Relaxed point defects in Ag2CaO4 (I41/a)

Each is one defect in a periodic cell, named by the atoms that it adds and removes. Nearby atoms may have rearranged, and its site needn't be the most stable one. Unless it was free, the lattice is the bulk crystal's, which may come from another functional.

Ca in place of one O atom (Ag20Ca11O39, charge +1, atomic moments summing to 0.9 μB), loosely relaxed in r2SCAN:
70
Lattice="0 0 -10.0564 8.9076 2.9692 -5.0282 2.9692 -8.9076 -5.0282" pbc="T T T"
Ag 10.349 -4.523 -17.678
O 9.799 -2.758 -16.874
O 8.109 -6.188 -16.832
Ca 6.502 -7.509 -15.971
O 10.67 -5.479 -15.978
O 7.1 -3.613 -15.823
Ag 9.005 -5.931 -15.053
Ag 8.843 -2.97 -15.12
Ag 8.946 2.687 -15.128
Ag 8.873 -0.082 -15.028
O 10.573 -2.266 -14.41
O 7.093 -0.647 -14.319
O 7.304 -6.46 -14.192
Ca 5.945 -4.43 -13.818
O 3.879 -5.662 -13.383
O 9.97 -5.637 -13.333
O 8.016 -3.263 -13.319
O 7.919 2.607 -13.296
O 9.74 0.22 -13.241
Ag 4.488 -7.442 -12.703
Ag 7.398 -1.532 -12.555
Ag 10.381 -1.523 -12.568
Ag 4.422 -1.504 -12.53
O 5.079 -3.26 -11.856
O 6.886 -5.66 -11.83
O 6.801 0.207 -11.796
Ca 2.952 -4.379 -11.422
Ca 8.878 1.403 -11.363
Ca 8.94 -4.49 -11.312
O 4.225 -6.444 -10.992
O 7.705 -2.414 -10.789
O 1.756 -2.498 -10.652
O 4.278 -0.742 -10.68
Ag 5.941 -5.903 -10.134
Ag 5.944 -2.997 -10.062
Ag 6.033 -0.082 -9.978
Ca 2.75 -7.215 -9.47
O 1.836 0.575 -9.508
O 7.673 -5.374 -9.307
O 4.174 -3.553 -9.329
O 10.088 -3.567 -9.348
O 7.79 0.584 -9.323
Ca 8.937 -1.495 -8.761
Ca 2.953 -1.531 -8.737
O 4.925 -6.178 -8.452
O 6.801 -2.734 -8.28
O 5.092 -0.287 -8.206
Ag 4.446 -4.454 -7.581
Ag 7.464 1.453 -7.553
Ag 7.401 -4.476 -7.539
Ag 4.507 1.457 -7.441
Ca 4.01 -7.561 -7.06
O 2.133 -6.294 -6.858
O 3.869 -2.721 -6.798
O 7.996 -0.323 -6.773
O 2.007 -0.25 -6.714
Ca 5.906 -1.5 -6.255
O 4.732 -5.575 -5.885
O 1.23 -3.647 -5.753
O 7.074 2.292 -5.809
O 4.63 0.515 -5.685
Ag 2.935 -5.932 -5.026
Ag 2.966 -2.988 -5.025
Ag 2.849 0.08 -4.88
O 4.686 -2.341 -4.272
O 1.109 -0.141 -3.881
Ca 5.907 1.44 -3.78
O 2.104 -3.278 -3.285
O 3.748 0.306 -3.085
Ag 1.418 -1.459 -2.293

One O vacancy (Ag48Ca24O95, charge +2), relaxed in r2SCAN:
167
Lattice="5.9384 -5.9384 10.0564 -5.9384 5.9384 10.0564 -5.9384 -11.8768 0" pbc="T T T"
O -1.75 -3.565 0.741
Ca -2.962 -7.419 1.256
O -5.055 -8.636 1.764
O -0.88 -0.255 1.771
Ag -4.46 -10.385 2.509
Ag -4.441 -4.445 2.518
Ag -1.483 -4.448 2.518
O -3.873 -12.136 3.286
O -2.096 -8.642 3.263
O -3.848 -6.203 3.251
O -2.082 -2.691 3.259
Ca -5.936 -7.389 3.746
Ca -0.016 -1.472 3.758
O -4.731 -9.483 4.272
O -1.22 -5.332 4.296
O -4.708 -3.567 4.3
O 1.22 -3.549 4.298
O -1.224 0.617 4.27
Ag -2.963 -14.83 5.029
Ag -2.98 -8.907 5.04
Ag -2.975 -5.94 5.03
Ag -2.959 -2.96 5.037
Ag -2.964 0.008 5.036
Ag -3.015 -11.85 5.067
O -7.179 -8.251 5.73
O -1.224 -8.31 5.773
O -4.726 -6.555 5.769
O 1.217 -6.538 5.763
O -1.192 -2.352 5.775
O -4.713 -0.595 5.773
O -4.787 -12.359 5.875
Ca -6.019 -10.252 6.118
Ca 0.012 -10.389 6.284
Ca -5.934 -4.453 6.294
Ca -0.02 -4.482 6.27
O -3.88 -9.218 6.819
O -8.029 -5.681 6.809
O -2.101 -5.663 6.811
O 2.099 -3.263 6.806
O -3.832 -3.228 6.816
O -2.044 0.279 6.808
O -3.851 2.708 6.796
O -2.176 -11.602 6.867
Ag -7.415 -7.433 7.538
Ag -4.455 -7.441 7.546
Ag -1.479 -7.408 7.54
Ag 1.494 -7.412 7.543
Ag -7.425 -1.485 7.546
Ag -4.445 -1.477 7.549
Ag -1.451 -1.477 7.547
Ag 1.448 -1.49 7.549
Ag -1.5 -13.352 7.555
O -0.882 -15.103 8.27
O 0.874 -11.61 8.277
O -6.791 -9.229 8.251
O -0.825 -9.149 8.274
O -5.056 -5.686 8.283
O 0.887 -5.653 8.279
O -6.82 -3.24 8.283
O -0.879 -3.243 8.272
O -5.055 0.274 8.283
Ca -2.797 -10.274 8.83
Ca -8.904 -4.455 8.798
Ca -2.991 -4.463 8.801
Ca 2.988 -4.472 8.824
Ca -2.997 1.506 8.795
O -1.761 -12.462 9.329
O -4.168 -8.328 9.319
O 1.782 -8.286 9.324
O -7.686 -6.568 9.32
O -1.747 -6.532 9.319
O 4.189 -6.529 9.319
O -4.192 -2.368 9.324
O 1.712 -2.298 9.335
O -7.69 -0.603 9.322
O -1.779 -0.608 9.325
O -4.185 3.583 9.316
Ag 0.004 -14.84 10.046
Ag -5.925 -8.931 10.037
Ag 0.008 -11.869 10.062
Ag 0.037 -8.884 10.066
Ag -5.939 -5.951 10.061
Ag -11.872 -5.93 10.054
Ag 0.005 -5.928 10.059
Ag -5.947 -2.975 10.064
Ag -0.024 -2.977 10.061
Ag -0.026 -0.073 10.065
Ag -5.939 0.006 10.059
Ag -5.939 2.979 10.057
O -4.211 -11.292 10.7
O -1.76 -15.429 10.778
O 1.76 -11.266 10.794
O -7.681 -9.514 10.778
O -1.728 -9.479 10.803
O -10.117 -5.336 10.797
O -4.19 -5.335 10.799
O 1.758 -5.319 10.795
O -7.693 -3.586 10.808
O -1.763 -3.572 10.793
O -4.184 0.613 10.8
Ca -2.936 -13.348 11.337
Ca -8.918 -7.411 11.305
Ca -2.96 -7.399 11.325
Ca 2.98 -7.417 11.318
Ca -3.029 -1.505 11.329
O -0.873 -12.128 11.839
O -5.057 -8.637 11.812
O 0.901 -8.624 11.845
O -6.826 -6.214 11.844
O -0.872 -6.202 11.838
O -5.076 -2.704 11.844
O 0.875 -2.691 11.825
O -6.818 -0.262 11.837
O -5.055 3.248 11.835
O -0.931 -0.273 11.873
Ag -4.445 -10.389 12.524
Ag -1.491 -16.315 12.551
Ag -7.436 -10.374 12.561
Ag -1.473 -10.374 12.578
Ag -7.435 -4.464 12.589
Ag -4.463 -4.455 12.577
Ag -1.486 -4.452 12.574
Ag 1.48 -4.447 12.571
Ag -4.458 1.495 12.575
O -2.097 -14.565 13.295
O -3.852 -12.132 13.286
O -8.025 -8.631 13.31
O -2.086 -8.627 13.308
O -3.852 -6.207 13.31
O 2.088 -6.192 13.318
O -2.094 -2.697 13.307
O -3.856 -0.262 13.306
Ca -5.927 -7.411 13.829
Ca 0.002 -7.418 13.837
Ca -5.949 -1.486 13.828
Ca 0.005 -1.498 13.859
O -4.716 -9.521 14.307
O -1.219 -5.33 14.35
O 1.201 -3.574 14.347
O -1.223 0.61 14.331
O -1.214 -11.258 14.351
O -7.196 -5.352 14.381
O -4.732 -3.573 14.353
Ag -2.969 -11.868 15.076
Ag -2.968 -8.907 15.077
Ag -2.971 -5.936 15.088
Ag -2.976 -2.964 15.087
Ag 2.948 -2.953 15.068
Ag -2.974 0.006 15.077
O -4.721 -12.474 15.813
O -7.157 -8.286 15.826
O -1.22 -8.305 15.824
O -4.728 -6.541 15.819
O -1.223 -2.355 15.824
Ca -5.928 -10.389 16.339
Ca -0.011 -4.451 16.349
O -3.856 -9.179 16.85
O -2.091 -5.669 16.865
O -3.853 -3.232 16.866
O -2.088 0.289 16.852
Ag -4.455 -13.353 17.594
Ag -4.455 -7.425 17.594
Ag -1.489 -1.472 17.599
O -5.058 -11.601 18.331
O -0.881 -3.223 18.335
Ca -2.964 -4.453 18.855
O -4.18 -8.305 19.371

Ca in place of one Ag atom (Ag47Ca25O96, charge -1), relaxed in r2SCAN:
168
Lattice="5.9384 -5.9384 10.0564 -5.9384 5.9384 10.0564 -5.9384 -11.8768 0" pbc="T T T"
O -1.782 -3.627 0.747
Ca -2.951 -7.424 1.257
O -5.011 -8.62 1.777
O -1 -0.402 1.951
Ag -4.395 -10.369 2.533
Ag -4.461 -4.461 2.519
Ag -1.488 -4.485 2.528
Ag -1.469 1.4 2.577
O -3.853 -12.149 3.272
O -2.083 -8.634 3.261
O -3.844 -6.213 3.256
O -2.11 -2.749 3.271
Ca -5.936 -7.444 3.766
Ca -0.042 -1.47 3.787
O -4.745 -9.506 4.323
O -1.207 -5.355 4.307
O -4.732 -3.58 4.298
O 1.209 -3.563 4.289
O -1.238 0.616 4.391
Ag -2.97 -11.883 5.041
Ag -2.978 -8.914 5.04
Ag -2.967 -5.947 5.037
Ag -2.98 -2.986 5.045
Ag 2.969 -2.97 5.028
Ag -2.969 2.968 5.028
Ag -3.001 -0.005 5.065
O -4.723 -12.489 5.781
O -7.153 -8.302 5.761
O -1.214 -8.306 5.767
O -4.724 -6.544 5.768
O 1.218 -6.54 5.759
O -1.228 -2.373 5.783
O -4.762 -0.606 5.778
Ca -5.946 -10.392 6.301
Ca -0.008 -10.389 6.282
Ca -0.002 -4.456 6.284
Ca -5.935 -4.449 6.286
O -2.084 -11.627 6.82
O -3.853 -9.186 6.821
O -7.996 -5.662 6.776
O -2.089 -5.668 6.815
O 2.091 -3.252 6.805
O -3.861 -3.235 6.824
O -2.118 0.27 6.841
O -3.868 2.718 6.818
Ag -7.42 -7.416 7.531
Ag -4.454 -7.427 7.547
Ag -1.494 -7.429 7.545
Ag 1.468 -7.433 7.539
Ag -7.416 -1.479 7.538
Ag -1.475 -13.386 7.552
Ag -4.456 -1.475 7.554
Ag -1.492 -1.48 7.559
Ag 1.489 -1.503 7.551
O -0.852 -15.137 8.29
O -5.057 -11.62 8.28
O 0.866 -11.588 8.276
O -6.835 -9.175 8.278
O -0.911 -9.193 8.273
O -5.046 -5.664 8.274
O 0.844 -5.679 8.272
O -6.792 -3.223 8.279
O -0.874 -3.237 8.283
O -5.057 0.288 8.28
Ca -2.976 -10.413 8.802
Ca 2.952 -4.528 8.78
Ca -8.897 -4.447 8.804
Ca -2.963 -4.448 8.801
Ca -2.999 1.541 8.801
O -1.754 -12.509 9.331
O -4.192 -8.315 9.322
O 1.697 -8.337 9.314
O -1.771 -6.55 9.324
O 3.975 -6.644 9.267
O -7.674 -6.537 9.31
O 1.777 -2.394 9.326
O -4.144 -2.348 9.325
O -7.689 -0.597 9.316
O -1.763 -0.577 9.326
O -4.306 3.775 9.347
Ag 0.053 -14.836 10.057
Ag -0.002 -11.884 10.058
Ag -5.952 -8.905 10.055
Ag -0.037 -8.931 10.054
Ag -5.924 -5.931 10.052
Ag -0.015 -5.948 10.061
Ca 5.933 -5.933 10.056
Ag 0.014 -2.974 10.058
Ag -5.902 -2.947 10.059
Ag -5.936 0.006 10.054
Ag 0 -0.001 10.056
Ag -5.99 2.961 10.055
O -1.628 -15.66 10.764
O -4.175 -11.303 10.787
O 1.75 -11.28 10.797
O -7.715 -9.484 10.787
O -1.795 -9.531 10.787
O -4.168 -5.329 10.789
O 1.735 -5.342 10.802
O -9.918 -5.233 10.844
O -1.747 -3.564 10.79
O -7.636 -3.542 10.799
O -4.184 0.63 10.781
Ca -2.939 -13.42 11.312
Ca -8.893 -7.351 11.331
Ca -2.976 -7.431 11.312
Ca 2.958 -7.432 11.309
Ca -2.962 -1.466 11.311
O -0.882 -12.167 11.832
O 0.853 -8.655 11.834
O -5.064 -8.642 11.829
O -6.784 -6.2 11.84
O -0.892 -6.215 11.838
O -5.028 -2.686 11.84
O 0.897 -2.704 11.835
O -6.804 -0.29 11.836
O -0.881 -0.259 11.833
O -5.085 3.258 11.823
Ag -7.427 -10.376 12.561
Ag -4.446 -10.399 12.553
Ag -1.483 -10.404 12.559
Ag -1.484 -4.452 12.566
Ag 1.482 -4.463 12.581
Ag -7.406 -4.446 12.574
Ag -4.445 -4.449 12.568
Ag -4.463 1.507 12.56
O -2.069 -14.598 13.293
O -3.82 -12.15 13.272
O -8.029 -8.627 13.307
O -2.078 -8.644 13.289
O -3.85 -6.211 13.298
O 2.057 -6.217 13.337
O -2.086 -2.693 13.291
O -3.855 -0.253 13.292
Ca -5.936 -7.423 13.828
Ca -0.004 -7.43 13.827
Ca -5.93 -1.49 13.831
Ca 0.008 -1.486 13.811
O -1.177 -11.272 14.335
O -4.71 -9.507 14.329
O -1.214 -5.334 14.344
O -4.724 -3.573 14.345
O -1.215 0.61 14.332
O -7.156 -5.339 14.354
O 1.214 -3.576 14.351
Ag -2.938 -11.874 15.047
Ag -2.958 -8.893 15.068
Ag -2.971 -5.932 15.076
Ag -2.96 -2.965 15.073
Ag -2.968 0.004 15.071
O -4.701 -12.494 15.722
O -7.147 -8.316 15.823
O -1.207 -8.299 15.815
O -4.732 -6.524 15.805
O -1.194 -2.372 15.79
Ca -5.896 -10.409 16.326
Ca -0.003 -4.434 16.346
O -3.829 -9.13 16.842
O -2.086 0.271 16.84
O -2.094 -5.665 16.857
O -3.855 -3.245 16.852
Ag -4.469 -13.281 17.536
Ag -4.451 -7.393 17.584
Ag -1.543 -1.509 17.58
O -4.939 -11.48 18.163
O -0.926 -3.257 18.335
Ca -2.986 -4.454 18.856
O -4.154 -8.25 19.366
